Relaxed structures: P63/mmc NiSb(0001) on P-3m1 MgBr2(0001)

1 cell of NiSb(0001) on 1 of MgBr2(0001), with [1-210] along [11-20]; the film is strained by −2.3% and −2.3% in the plane and +2.7% along its normal. The learned potential PET-MAD placed the film on the substrate, for up to three pairs of terminations. DFT then relaxed up to 6 Å on each side of the interface, with the rest of the substrate held and the rest of the film rigid, and the same atoms of each slab alone.

The interface (6 Br, 3 Mg, 5 Ni and 5 Sb atoms), relaxed in r2SCAN+rVV10:
19
Lattice="3.8236 0 0 -1.9118 3.3114 0 0 0 43.2" pbc="T T F"
Br 1.914 1.105 6.979
Mg 0 0.002 8.482
Br 0.003 2.209 9.976
Br 1.912 1.104 13.236
Mg 0 0 14.734
Br 0 2.208 16.231
Br 1.915 1.114 19.384
Mg 0.003 0.011 20.878
Br 0.004 2.218 22.38
Ni 0.015 2.216 24.758
Sb 1.928 1.111 25.843
Ni 0.01 2.219 27.243
Sb 0.006 0.013 28.518
Ni 0.012 2.217 29.836
Sb 1.924 1.114 31.146
Ni 0.012 2.218 32.421
Sb 0.013 0.012 33.783
Ni 0.013 2.219 35
Sb 1.925 1.113 36.298

The strained slab of P63/mmc NiSb(0001) alone (5 Ni and 5 Sb atoms), relaxed in r2SCAN+rVV10:
10
Lattice="3.8236 0 0 -1.9118 3.3114 0 0 0 25.6" pbc="T T F"
Ni 0.014 2.218 7.003
Sb 1.927 1.114 8.018
Ni 0.003 2.224 9.536
Sb 0.002 0.017 10.774
Ni 0.011 2.219 12.084
Sb 1.923 1.116 13.394
Ni 0.011 2.22 14.669
Sb 0.012 0.014 16.031
Ni 0.012 2.221 17.247
Sb 1.924 1.115 18.546

The interface (6 Br, 3 Mg, 5 Ni and 5 Sb atoms), relaxed in r2SCAN+rVV10:
19
Lattice="3.8236 0 0 -1.9118 3.3114 0 0 0 44.8" pbc="T T F"
Br 1.914 1.105 7.238
Mg 0 0.002 8.741
Br 0.003 2.209 10.236
Br 1.912 1.104 13.495
Mg 0 0 14.993
Br 0 2.208 16.49
Br 1.887 1.016 19.7
Mg 1.886 3.22 21.198
Br -0.026 2.115 22.697
Sb 1.88 0.979 26.073
Ni 1.882 3.185 27.396
Sb -0.026 2.079 28.588
Ni 1.873 3.19 29.996
Sb 1.864 0.988 31.27
Ni 1.864 3.195 32.58
Sb -0.047 2.092 33.876
Ni 1.865 3.195 35.134
Sb 1.862 0.986 36.591
Ni 1.861 3.193 37.611

The strained slab of P63/mmc NiSb(0001) alone (5 Ni and 5 Sb atoms), relaxed in r2SCAN+rVV10:
10
Lattice="3.8236 0 0 -1.9118 3.3114 0 0 0 25.6" pbc="T T F"
Sb 1.888 0.972 6.992
Ni 1.89 3.178 8.336
Sb -0.018 2.072 9.52
Ni 1.881 3.183 10.929
Sb 1.874 0.98 12.205
Ni 1.874 3.188 13.515
Sb -0.037 2.084 14.811
Ni 1.875 3.187 16.068
Sb 1.871 0.979 17.526
Ni 1.871 3.185 18.545
